Relaxed structures from a DFT study of a Si dangling bond (backed by three C) near the interface of Al2O3 on 4H-SiC(0001)

They can include metastable forms and reference structures, such as a clean host or a free molecule. Learned potentials proposed many of the starting structures, and made any amorphous part.

A reaction's end (Al50C75H5O81Si75, charge +1), relaxed in r2SCAN:
286
Lattice="11.0974 0 0 -0.4268 11.0892 0 0.2194 0.2714 24.2736" pbc="T T T"
C 8.17 0.786 0.121
C 10.319 3.07 0.222
C 7.307 3.736 0.209
C 4.274 4.428 0.172
C 6.476 6.646 0.222
C 0.431 8.197 0.205
C 5.577 9.617 0.178
C 0.05 0.08 0.291
C 5.167 1.508 0.313
C 3.422 7.503 0.282
C 8.67 8.903 0.259
C 2.581 10.466 0.287
C 2.206 2.326 0.376
C 1.285 5.226 0.374
C 9.453 5.97 0.425
Si 6.477 0.255 0.798
Si 8.599 2.511 0.786
Si 5.601 3.262 0.836
Si 4.732 6.179 0.762
Si 6.883 8.39 0.785
Si 0.451 1.831 0.879
Si 7.723 5.439 0.896
Si 1.696 7.006 0.865
Si 3.916 9.198 0.9
Si 0.866 9.887 0.881
Si 8.993 10.673 0.85
Si 3.485 1.063 0.98
Si 2.631 4.046 0.997
Si 10.698 4.731 1.05
Si 9.908 7.689 0.984
C 6.464 0.29 2.723
C 8.596 2.515 2.723
C 5.598 3.264 2.747
C 4.731 6.219 2.707
C 6.902 8.432 2.712
C 3.469 1.052 2.827
C 0.488 1.797 2.777
C 2.614 4.02 2.847
C 7.728 5.465 2.787
C 1.747 6.962 2.777
C 9.879 7.699 2.842
C 3.886 9.197 2.779
C 0.911 9.918 2.777
C 9.019 10.661 2.752
C 10.715 4.737 2.883
Si 1.752 0.552 3.413
Si 9.865 1.297 3.388
Si 6.889 2.023 3.357
Si 3.909 2.784 3.428
Si 8.993 4.229 3.426
Si 6.014 4.991 3.382
Si 3.043 5.755 3.412
Si 8.157 7.198 3.4
Si 5.182 7.942 3.353
Si 2.183 8.685 3.409
Si 10.295 9.435 3.413
Si 7.313 10.157 3.369
Si 4.34 10.904 3.409
Si 0.906 3.505 3.455
Si 0.059 6.473 3.461
C 1.758 0.553 5.305
C 9.869 1.299 5.292
C 6.883 2.03 5.269
C 3.902 2.776 5.315
C 0.911 3.507 5.335
C 9.008 4.243 5.315
C 6.02 4.996 5.289
C 3.045 5.741 5.314
C 0.064 6.472 5.346
C 8.16 7.208 5.297
C 5.177 7.946 5.273
C 2.19 8.685 5.311
C 10.298 9.436 5.304
C 7.311 10.161 5.274
C 4.326 10.903 5.304
Si 6.463 0.306 5.903
Si 3.468 1.048 5.919
Si 0.479 1.781 5.933
Si 8.581 2.522 5.92
Si 5.614 3.267 5.91
Si 2.619 4.009 5.932
Si 10.721 4.739 5.942
Si 7.732 5.484 5.916
Si 4.752 6.229 5.917
Si 9.867 7.71 5.925
Si 6.883 8.442 5.907
Si 3.9 9.176 5.919
Si 0.907 9.918 5.927
Si 9.013 10.664 5.913
Si 1.772 6.966 5.95
C 6.454 0.307 7.791
C 3.468 1.051 7.805
C 0.484 1.781 7.821
C 8.578 2.526 7.813
C 5.618 3.272 7.802
C 2.619 4.008 7.823
C 10.725 4.742 7.828
C 7.744 5.489 7.801
C 4.758 6.227 7.83
C 9.87 7.712 7.806
C 6.88 8.444 7.8
C 3.898 9.179 7.841
C 0.91 9.911 7.816
C 9.012 10.665 7.803
C 1.78 6.961 7.865
Si 8.15 0.798 8.433
Si 5.182 1.544 8.417
Si 2.193 2.282 8.444
Si 10.288 3.007 8.436
Si 4.331 4.486 8.427
Si 9.447 5.992 8.442
Si 6.482 6.718 8.436
Si 3.493 7.456 8.435
Si 8.584 8.941 8.437
Si 5.618 9.68 8.447
Si 2.604 10.429 8.444
Si 10.725 11.14 8.438
Si 7.318 3.781 8.452
Si 1.333 5.223 8.464
Si 0.471 8.191 8.453
C 8.13 0.795 10.329
C 5.178 1.554 10.291
C 10.274 2.993 10.319
C 4.325 4.466 10.325
C 9.461 6.008 10.317
C 6.491 6.715 10.32
C 0.461 8.182 10.346
C 8.566 8.949 10.318
C 5.607 9.684 10.348
C 2.59 10.458 10.346
C 10.728 11.125 10.328
C 2.195 2.298 10.357
C 7.322 3.802 10.374
C 1.322 5.21 10.372
C 3.442 7.473 10.446
Si 0.474 1.771 10.911
Si 8.562 2.511 10.901
Si 5.63 3.251 10.935
Si 4.872 6.117 10.918
Si 3.902 9.308 10.944
Si 8.997 10.666 10.916
Si 6.427 0.326 10.979
Si 3.483 1.092 10.956
Si 2.614 4.011 10.963
Si 10.679 4.725 10.952
Si 7.803 5.54 11.037
Si 1.661 6.921 10.981
Si 9.836 7.733 10.97
Si 6.874 8.44 11.001
Si 0.898 9.893 10.971
H 3.715 7.413 11.532
H 0.512 1.729 12.385
H 4.802 6.153 12.41
O 10.567 4.672 12.534
O 6.215 0.416 12.613
O 3.625 1.167 12.628
O 8.438 2.444 12.56
O 5.592 3.196 12.604
O 2.771 4.034 12.639
O 1.805 6.896 12.633
O 9.726 7.904 12.622
O 6.885 8.287 12.595
O 3.844 9.339 12.579
O 0.888 9.67 12.609
O 9.061 10.737 12.55
O 7.98 5.718 12.663
Al 4.281 10.88 13.497
Al 3.987 2.885 13.58
Al 8.086 7.431 13.569
Al 6.905 2.331 13.736
Al 9.351 4.097 13.675
Al 1.909 8.469 13.74
Al 10.132 9.435 13.716
Al 9.568 1.045 13.763
Al 2.537 5.396 13.978
O 10.329 2.619 14.135
O 10.497 11.122 14.4
O 7.965 1.02 14.612
O 5.106 1.886 14.621
O 7.724 3.759 14.582
O 8.654 8.922 14.622
O 2.688 10.122 14.584
O 3.927 4.378 14.746
O 2.845 7.072 14.732
O 0.406 8.709 14.792
O 2.049 1.721 14.855
Al 1.108 11.099 14.88
O 1.245 4.559 14.978
Al 0.697 2.814 15.07
O 9.749 5.227 15.052
O 5.164 10.429 15.12
O 7.605 6.813 15.237
Al 7.921 5.126 15.732
Al 6.684 11.168 15.783
Al 0.109 5.499 16.001
Al 3.821 9.603 16.049
Al 8.125 8.378 16.232
Al 4.735 1.387 16.265
Al 4.44 4.402 16.436
Al 2.83 7.162 16.501
O 10.953 2.386 16.633
Al 0.354 8.61 16.629
O 0.586 10.695 16.607
O 0.967 6.884 16.653
O 6.233 4.38 16.754
O 4.521 7.993 16.817
O 2.299 8.884 16.832
O 6.398 1.383 16.885
O 7.355 10.008 16.909
O 3.468 11.114 16.998
O 4.05 2.781 17.145
O 9.684 8.453 17.154
O 8.881 5.061 17.317
O 3.246 5.534 17.27
Al 0.231 0.952 17.584
O 0.333 4.698 17.647
Al 6.849 2.943 17.699
O 7.277 7.435 17.713
Al 10.029 3.564 17.759
Al 1.923 10.449 17.841
O 8.527 2.617 18.094
Al 5.615 7.77 18.206
O 1.855 1.103 18.371
Al 1.866 5.175 18.419
Al 8.636 6.476 18.363
O 9.654 11.206 18.545
Al 3.277 2.127 18.596
O 0.57 9.067 18.606
Al 7.107 10.301 18.692
O 5.529 9.472 18.886
Al 9.887 9.081 18.986
O 10.642 2.588 19.221
O 2.373 3.565 19.21
O 2.691 9.991 19.333
Al 9.144 1.446 19.404
O 6.154 3.455 19.355
O 9.818 7.238 19.422
O 4.598 1.182 19.47
O 5.347 6.453 19.514
O 7.36 0.804 19.552
O 8.171 9.288 19.616
O 1.686 6.443 19.68
Al 4.299 10.463 19.674
O 8.127 5.505 19.767
Al 1.772 8.424 19.831
Al 6.466 5.112 19.945
Al 1.008 2.838 20.119
Al 5.917 2.04 20.455
O 3.368 8.13 20.612
Al 9.431 6.285 20.924
O 10.196 9.697 20.941
O 1.519 1.363 21.037
Al 4.418 6.892 21.06
O 9.617 1.156 21.2
O 0.668 4.184 21.184
Al 1.504 5.815 21.428
Al 8.51 9.181 21.411
O 4.506 10.328 21.436
Al 11.158 0.255 21.487
O 1.358 9.11 21.515
O 4.421 2.553 21.599
O 3.417 5.469 21.599
O 11.024 6.848 21.734
O 8.281 7.392 21.718
O 7.205 2.336 21.789
O 6.438 5.141 21.783
O 5.723 7.878 21.852
O 9.247 4.69 22.016
Al 3.018 9.333 22.045
O 7.265 10.359 21.969
Al 2.983 1.439 22.126
Al 8.26 0.94 22.381
Al 7.656 3.954 22.516
Al -0.006 8.524 22.527
Al 5.748 9.598 22.485
Al 3.94 4.064 22.611
Al 6.878 6.782 22.567
Al 10.841 4.202 22.735
O 2.756 10.961 23.038
O 0.391 0.356 23.141
O 3.514 8.042 23.128
O 9.367 9.15 23.117
O 2.603 2.819 23.174
O 1.226 5.256 23.219
H 5.361 1.771 23.492
H 9.726 6.289 23.611

A reaction's end (Al50C75H5O81Si75, charge +1), relaxed in r2SCAN:
286
Lattice="11.0974 0 0 -0.4268 11.0892 0 0.2194 0.2714 24.2736" pbc="T T T"
C 8.168 0.784 0.12
C 10.316 3.067 0.22
C 7.305 3.734 0.21
C 4.272 4.426 0.172
C 6.475 6.643 0.221
C 0.429 8.195 0.204
C 5.576 9.616 0.177
C 0.048 0.077 0.291
C 5.165 1.505 0.311
C 3.42 7.5 0.277
C 8.668 8.901 0.257
C 2.579 10.463 0.284
C 2.204 2.323 0.374
C 1.283 5.223 0.373
C 9.451 5.967 0.424
Si 6.475 0.253 0.797
Si 8.597 2.508 0.786
Si 5.599 3.258 0.835
Si 4.73 6.176 0.759
Si 6.882 8.388 0.784
Si 8.99 10.67 0.85
Si 0.449 1.828 0.879
Si 7.721 5.437 0.896
Si 1.694 7.003 0.861
Si 3.914 9.195 0.897
Si 0.864 9.884 0.88
Si 3.482 1.06 0.978
Si 2.629 4.043 0.996
Si 10.696 4.728 1.047
Si 9.905 7.687 0.982
C 6.461 0.287 2.722
C 8.592 2.511 2.723
C 5.595 3.259 2.747
C 4.728 6.215 2.704
C 6.899 8.429 2.71
C 3.465 1.049 2.825
C 0.484 1.793 2.777
C 2.611 4.015 2.845
C 7.725 5.461 2.786
C 1.742 6.957 2.774
C 9.874 7.696 2.839
C 3.883 9.194 2.775
C 0.906 9.915 2.775
C 9.016 10.658 2.752
C 10.71 4.731 2.88
Si 1.748 0.548 3.413
Si 9.862 1.293 3.388
Si 6.885 2.019 3.358
Si 3.906 2.779 3.428
Si 8.989 4.224 3.425
Si 6.011 4.986 3.38
Si 3.039 5.75 3.408
Si 8.153 7.194 3.399
Si 5.179 7.938 3.35
Si 2.179 8.682 3.405
Si 10.292 9.431 3.412
Si 7.309 10.153 3.369
Si 4.337 10.901 3.406
Si 0.903 3.501 3.455
Si 0.053 6.468 3.455
C 1.755 0.548 5.306
C 9.865 1.294 5.294
C 6.878 2.024 5.273
C 3.897 2.77 5.316
C 0.907 3.502 5.335
C 9.003 4.237 5.316
C 6.016 4.989 5.287
C 3.039 5.735 5.309
C 0.052 6.464 5.335
C 8.154 7.203 5.296
C 5.173 7.942 5.27
C 2.184 8.68 5.304
C 10.294 9.432 5.304
C 7.306 10.157 5.275
C 4.322 10.901 5.298
Si 6.456 0.299 5.907
Si 3.464 1.041 5.922
Si 0.475 1.776 5.934
Si 8.576 2.515 5.923
Si 5.609 3.261 5.91
Si 2.615 4.003 5.93
Si 10.715 4.734 5.94
Si 7.728 5.478 5.912
Si 4.747 6.224 5.91
Si 1.758 6.959 5.936
Si 9.862 7.705 5.924
Si 6.877 8.439 5.905
Si 3.894 9.175 5.911
Si 0.904 9.912 5.928
Si 9.009 10.659 5.915
C 6.447 0.297 7.798
C 3.464 1.043 7.811
C 0.48 1.775 7.823
C 8.572 2.518 7.816
C 5.613 3.266 7.808
C 2.613 4 7.825
C 10.718 4.734 7.827
C 7.74 5.483 7.801
C 4.749 6.224 7.825
C 1.756 6.949 7.83
C 9.864 7.706 7.806
C 6.875 8.443 7.8
C 3.891 9.179 7.817
C 0.909 9.904 7.818
C 9.008 10.66 7.805
Si 8.142 0.789 8.44
Si 5.177 1.536 8.426
Si 2.19 2.271 8.449
Si 10.283 3 8.44
Si 4.323 4.477 8.412
Si 9.444 5.987 8.443
Si 6.484 6.718 8.415
Si 3.452 7.465 8.424
Si 8.582 8.936 8.439
Si 10.723 11.132 8.439
Si 7.314 3.774 8.455
Si 1.326 5.222 8.459
Si 0.47 8.18 8.452
Si 5.6 9.668 8.453
Si 2.607 10.415 8.453
C 8.12 0.784 10.337
C 5.175 1.555 10.301
C 10.27 2.987 10.324
C 9.454 6.002 10.316
C 6.484 6.713 10.326
C 0.483 8.161 10.349
C 8.573 8.94 10.322
C 10.73 11.116 10.326
C 2.2 2.283 10.363
C 7.318 3.797 10.376
C 4.324 4.485 10.353
C 1.324 5.206 10.368
C 3.452 7.451 10.366
C 5.59 9.661 10.362
C 2.611 10.421 10.362
Si 4.774 6.228 10.618
Si 0.474 1.762 10.912
Si 8.555 2.502 10.907
Si 5.63 3.255 10.945
Si 8.999 10.661 10.918
Si 6.41 0.303 10.984
Si 3.487 1.064 10.965
Si 2.602 4.003 10.965
Si 10.682 4.725 10.95
Si 7.797 5.529 11.036
Si 1.733 6.913 10.981
Si 9.855 7.722 10.969
Si 6.878 8.445 10.999
Si 3.889 9.187 10.969
Si 0.906 9.879 10.962
H 0.508 1.721 12.386
O 10.571 4.677 12.533
O 6.183 0.356 12.614
O 3.626 1.145 12.64
O 8.424 2.447 12.565
O 5.582 3.204 12.613
O 2.768 4.031 12.64
O 1.838 6.869 12.638
O 9.737 7.897 12.62
O 6.88 8.261 12.596
O 3.788 9.25 12.616
O 0.888 9.668 12.603
O 9.066 10.736 12.552
O 7.976 5.712 12.662
H 4.966 5.899 12.763
H 5.006 6.661 12.786
Al 4.259 10.828 13.493
Al 3.96 2.867 13.598
Al 8.114 7.436 13.568
Al 9.35 4.112 13.674
Al 1.974 8.484 13.706
Al 10.168 9.439 13.707
Al 9.566 1.05 13.761
Al 6.896 2.361 13.763
Al 2.51 5.415 13.971
O 10.322 2.628 14.134
O 10.508 11.136 14.395
O 7.96 1.03 14.609
O 5.126 1.928 14.641
O 7.727 3.778 14.589
O 8.684 8.921 14.616
O 2.707 10.15 14.592
O 3.917 4.394 14.741
O 2.866 7.083 14.736
O 2.062 1.743 14.838
O 0.448 8.732 14.783
Al 1.118 11.11 14.877
O 1.234 4.57 14.977
O 9.747 5.25 15.045
Al 0.696 2.823 15.063
O 5.164 10.437 15.127
O 7.601 6.827 15.232
Al 7.924 5.144 15.736
Al 6.686 11.177 15.783
Al 0.105 5.512 16.005
Al 3.829 9.616 16.068
Al 8.137 8.39 16.228
Al 4.745 1.395 16.269
Al 4.439 4.41 16.431
Al 2.835 7.171 16.502
O 10.96 2.396 16.629
O 0.972 6.895 16.647
Al 0.367 8.623 16.616
O 0.596 10.712 16.606
O 6.235 4.391 16.755
O 4.527 8.002 16.823
O 2.308 8.895 16.838
O 6.406 1.388 16.893
O 7.364 10.014 16.903
O 3.474 11.127 17.01
O 4.054 2.79 17.146
O 9.697 8.464 17.148
O 8.89 5.073 17.314
O 3.249 5.542 17.271
Al 0.235 0.964 17.586
O 0.337 4.709 17.648
Al 6.852 2.954 17.701
O 7.286 7.443 17.711
Al 10.036 3.572 17.759
Al 1.923 10.458 17.85
O 8.531 2.631 18.095
Al 5.623 7.777 18.209
O 1.856 1.114 18.377
Al 1.872 5.18 18.421
Al 8.641 6.483 18.364
O 9.655 11.213 18.541
Al 3.284 2.133 18.596
O 0.577 9.079 18.605
Al 7.115 10.31 18.688
O 5.536 9.481 18.884
Al 9.894 9.088 18.982
O 10.65 2.589 19.215
O 2.379 3.571 19.211
O 2.692 10.005 19.342
Al 9.147 1.453 19.403
O 6.157 3.461 19.356
O 9.823 7.244 19.421
O 4.604 1.188 19.471
O 5.354 6.459 19.515
O 7.367 0.811 19.55
O 8.177 9.294 19.612
O 1.688 6.449 19.681
Al 4.304 10.469 19.675
O 8.132 5.509 19.764
Al 1.777 8.428 19.829
Al 6.471 5.117 19.946
Al 1.014 2.839 20.116
Al 5.919 2.047 20.456
O 3.379 8.138 20.602
Al 9.434 6.288 20.924
O 10.201 9.702 20.94
O 1.521 1.365 21.038
Al 4.42 6.895 21.061
O 9.62 1.164 21.199
O 0.668 4.185 21.18
Al 1.503 5.817 21.428
Al 8.513 9.183 21.408
O 4.511 10.333 21.438
Al 11.158 0.26 21.487
O 1.362 9.1 21.515
O 4.422 2.556 21.6
O 3.417 5.472 21.599
O 11.023 6.847 21.735
O 8.281 7.394 21.713
O 7.205 2.338 21.789
O 6.442 5.144 21.783
O 5.726 7.881 21.853
O 9.247 4.69 22.015
Al 3.022 9.334 22.041
O 7.269 10.361 21.966
Al 2.985 1.439 22.126
Al 8.262 0.943 22.379
Al 7.656 3.956 22.516
Al -0.005 8.524 22.527
Al 5.753 9.601 22.484
Al 3.937 4.065 22.611
Al 6.881 6.785 22.566
Al 10.841 4.199 22.731
O 2.754 10.959 23.035
O 0.389 0.353 23.141
O 3.513 8.038 23.122
O 9.367 9.149 23.115
O 2.602 2.818 23.173
O 1.226 5.252 23.217
H 5.358 1.768 23.491
H 9.722 6.286 23.61

A reaction's end (Al50C75H5O81Si75, charge +1), relaxed in r2SCAN:
286
Lattice="11.0974 0 0 -0.4268 11.0892 0 0.2194 0.2714 24.2736" pbc="T T T"
C 8.17 0.785 0.119
C 10.316 3.067 0.221
C 7.305 3.734 0.213
C 4.272 4.426 0.174
C 6.476 6.644 0.222
C 0.43 8.195 0.204
C 5.577 9.617 0.177
C 0.049 0.079 0.293
C 5.165 1.505 0.313
C 3.421 7.5 0.277
C 8.669 8.902 0.257
C 2.58 10.464 0.285
C 2.205 2.324 0.376
C 1.283 5.223 0.374
C 9.451 5.966 0.426
Si 6.476 0.254 0.798
Si 8.597 2.508 0.788
Si 5.598 3.259 0.838
Si 4.731 6.177 0.761
Si 6.883 8.389 0.785
Si 0.449 1.829 0.882
Si 7.721 5.437 0.899
Si 1.694 7.003 0.862
Si 3.915 9.195 0.897
Si 0.864 9.885 0.88
Si 8.991 10.671 0.851
Si 3.482 1.061 0.98
Si 2.629 4.043 0.999
Si 9.906 7.687 0.982
Si 10.696 4.727 1.05
C 6.46 0.288 2.723
C 8.59 2.511 2.727
C 4.727 6.214 2.707
C 6.897 8.428 2.711
C 3.464 1.049 2.827
C 0.483 1.795 2.781
C 5.593 3.259 2.751
C 2.61 4.015 2.849
C 7.723 5.46 2.789
C 1.741 6.956 2.775
C 9.872 7.695 2.839
C 3.882 9.193 2.775
C 0.905 9.914 2.775
C 9.014 10.658 2.753
C 10.71 4.729 2.884
Si 1.746 0.547 3.413
Si 9.86 1.293 3.39
Si 6.882 2.019 3.362
Si 3.904 2.78 3.433
Si 8.988 4.223 3.429
Si 6.009 4.985 3.384
Si 3.038 5.749 3.412
Si 8.151 7.193 3.401
Si 5.177 7.936 3.353
Si 2.177 8.681 3.405
Si 10.29 9.43 3.412
Si 7.307 10.152 3.37
Si 4.335 10.9 3.406
Si 0.904 3.502 3.462
Si 0.051 6.468 3.456
C 1.75 0.546 5.306
C 9.862 1.294 5.295
C 6.872 2.024 5.282
C 3.894 2.77 5.324
C 0.91 3.503 5.346
C 9 4.236 5.32
C 6.012 4.987 5.293
C 3.038 5.734 5.315
C 0.049 6.463 5.336
C 8.15 7.201 5.298
C 5.17 7.939 5.272
C 2.18 8.678 5.303
C 10.289 9.429 5.303
C 7.302 10.155 5.275
C 4.318 10.899 5.297
Si 6.452 0.295 5.907
Si 3.46 1.037 5.921
Si 0.472 1.774 5.935
Si 8.573 2.514 5.925
Si 5.603 3.264 5.921
Si 2.62 4.006 5.945
Si 10.712 4.734 5.944
Si 7.723 5.477 5.92
Si 4.744 6.222 5.919
Si 1.754 6.957 5.94
Si 9.858 7.702 5.924
Si 6.873 8.435 5.91
Si 3.89 9.172 5.912
Si 0.899 9.908 5.926
Si 9.005 10.656 5.913
C 6.441 0.292 7.797
C 3.457 1.038 7.809
C 0.475 1.773 7.822
C 8.566 2.514 7.819
C 5.603 3.269 7.833
C 10.713 4.731 7.83
C 7.73 5.48 7.808
C 4.746 6.226 7.832
C 1.751 6.946 7.829
C 9.857 7.702 7.806
C 6.869 8.437 7.802
C 3.884 9.174 7.811
C 0.9 9.898 7.814
C 9.001 10.657 7.803
C 2.627 4.004 7.861
Si 8.136 0.783 8.439
Si 5.168 1.523 8.421
Si 2.184 2.264 8.45
Si 10.277 2.997 8.439
Si 4.341 4.508 8.432
Si 9.434 5.984 8.445
Si 6.468 6.715 8.441
Si 3.449 7.46 8.439
Si 8.575 8.932 8.437
Si 2.6 10.406 8.444
Si 10.716 11.127 8.434
Si 7.313 3.771 8.46
Si 1.319 5.224 8.465
Si 0.463 8.173 8.45
Si 5.591 9.658 8.452
C 8.11 0.773 10.339
C 5.16 1.507 10.291
C 10.26 2.981 10.322
C 9.436 5.996 10.319
C 6.474 6.709 10.329
C 3.422 7.466 10.34
C 0.469 8.153 10.347
C 8.569 8.937 10.318
C 2.591 10.415 10.348
C 10.716 11.105 10.32
C 2.177 2.257 10.36
C 7.306 3.784 10.381
C 4.299 4.454 10.429
C 1.305 5.203 10.371
C 5.576 9.641 10.363
Si 0.451 1.744 10.908
Si 8.551 2.491 10.908
Si 10.663 4.724 10.949
Si 4.78 6.386 10.927
Si 8.991 10.652 10.919
Si 6.404 0.268 10.985
Si 3.467 1.04 10.959
Si 5.658 3.151 10.953
Si 2.529 3.963 10.978
Si 7.776 5.531 11.049
Si 1.726 6.915 10.98
Si 9.845 7.717 10.97
Si 6.883 8.437 11.001
Si 3.861 9.187 10.966
Si 0.893 9.871 10.954
H 4.553 4.7 11.494
H 0.486 1.71 12.381
H 4.744 6.271 12.417
O 10.564 4.674 12.531
O 6.174 0.329 12.609
O 3.597 1.107 12.627
O 8.419 2.443 12.565
O 5.566 3.142 12.61
O 2.713 3.993 12.648
O 1.835 6.866 12.638
O 9.74 7.898 12.621
O 6.904 8.282 12.596
O 3.75 9.249 12.616
O 0.885 9.673 12.596
O 9.071 10.739 12.553
O 7.986 5.701 12.675
Al 4.263 10.821 13.506
Al 8.117 7.449 13.572
Al 3.794 2.76 13.679
Al 9.329 4.13 13.666
Al 1.999 8.493 13.69
Al 10.186 9.451 13.703
Al 9.563 1.063 13.753
Al 6.874 2.365 13.762
Al 2.531 5.431 13.958
O 10.311 2.645 14.132
O 10.535 11.168 14.377
O 7.954 1.033 14.599
O 5.076 1.867 14.639
O 7.712 3.779 14.591
O 8.703 8.936 14.62
O 2.722 10.184 14.597
O 2.109 1.816 14.743
O 3.886 4.358 14.744
O 2.881 7.094 14.733
O 0.467 8.747 14.776
Al 1.144 11.144 14.854
Al 0.695 2.86 15.033
O 1.232 4.598 14.961
O 9.741 5.253 15.047
O 5.189 10.4 15.127
O 7.613 6.841 15.238
Al 7.917 5.152 15.735
Al 6.695 11.167 15.773
Al 0.105 5.53 15.994
Al 3.847 9.612 16.072
Al 8.151 8.399 16.228
Al 4.764 1.393 16.296
Al 4.435 4.409 16.424
Al 2.842 7.175 16.497
O 11.001 2.41 16.612
O 0.979 6.906 16.643
Al 0.382 8.633 16.604
O 0.632 10.759 16.587
O 6.232 4.395 16.75
O 4.531 8 16.836
O 2.316 8.904 16.83
O 6.428 1.395 16.885
O 7.378 10.02 16.906
O 3.5 11.121 17.021
O 9.713 8.48 17.142
O 4.062 2.79 17.154
O 8.883 5.072 17.314
O 3.25 5.544 17.267
Al 0.257 0.986 17.591
O 0.337 4.725 17.641
Al 6.869 2.963 17.695
Al 10.049 3.578 17.742
O 7.297 7.45 17.716
Al 1.938 10.467 17.846
O 8.55 2.63 18.082
Al 5.633 7.778 18.214
O 1.879 1.123 18.385
Al 1.873 5.19 18.416
Al 8.647 6.483 18.365
O 9.678 11.217 18.534
Al 3.298 2.147 18.612
O 0.588 9.096 18.595
Al 7.122 10.314 18.687
O 5.546 9.485 18.888
Al 9.904 9.098 18.971
O 10.672 2.584 19.193
O 2.384 3.584 19.213
O 2.701 10.009 19.341
Al 9.161 1.453 19.393
O 6.174 3.464 19.353
O 9.83 7.252 19.416
O 7.381 0.818 19.545
O 4.619 1.193 19.473
O 5.362 6.461 19.519
O 8.19 9.305 19.609
O 1.69 6.456 19.68
Al 4.312 10.471 19.677
O 8.141 5.511 19.767
Al 1.784 8.436 19.825
Al 6.479 5.121 19.948
Al 1.022 2.844 20.116
Al 5.933 2.051 20.454
O 3.385 8.141 20.601
Al 9.439 6.295 20.922
O 10.209 9.708 20.942
O 1.527 1.372 21.04
Al 4.424 6.898 21.064
O 9.629 1.173 21.193
O 0.666 4.189 21.178
Al 1.504 5.821 21.427
Al 8.521 9.189 21.405
O 4.516 10.336 21.439
Al 11.165 0.266 21.487
O 1.368 9.102 21.513
O 4.426 2.562 21.598
O 3.419 5.475 21.599
O 11.026 6.851 21.735
O 8.284 7.4 21.71
O 7.212 2.342 21.79
O 6.447 5.148 21.784
O 5.73 7.885 21.855
O 9.249 4.695 22.018
Al 3.028 9.334 22.041
O 7.275 10.367 21.963
Al 2.992 1.442 22.127
Al 8.27 0.947 22.377
Al 7.66 3.96 22.52
Al -0.001 8.528 22.525
Al 5.76 9.605 22.484
Al 3.939 4.069 22.613
Al 6.886 6.789 22.567
Al 10.842 4.2 22.733
O 2.756 10.961 23.036
O 0.387 0.36 23.142
O 3.512 8.035 23.122
O 9.369 9.152 23.115
O 2.605 2.819 23.175
O 1.227 5.251 23.218
H 5.359 1.77 23.492
H 9.722 6.284 23.612
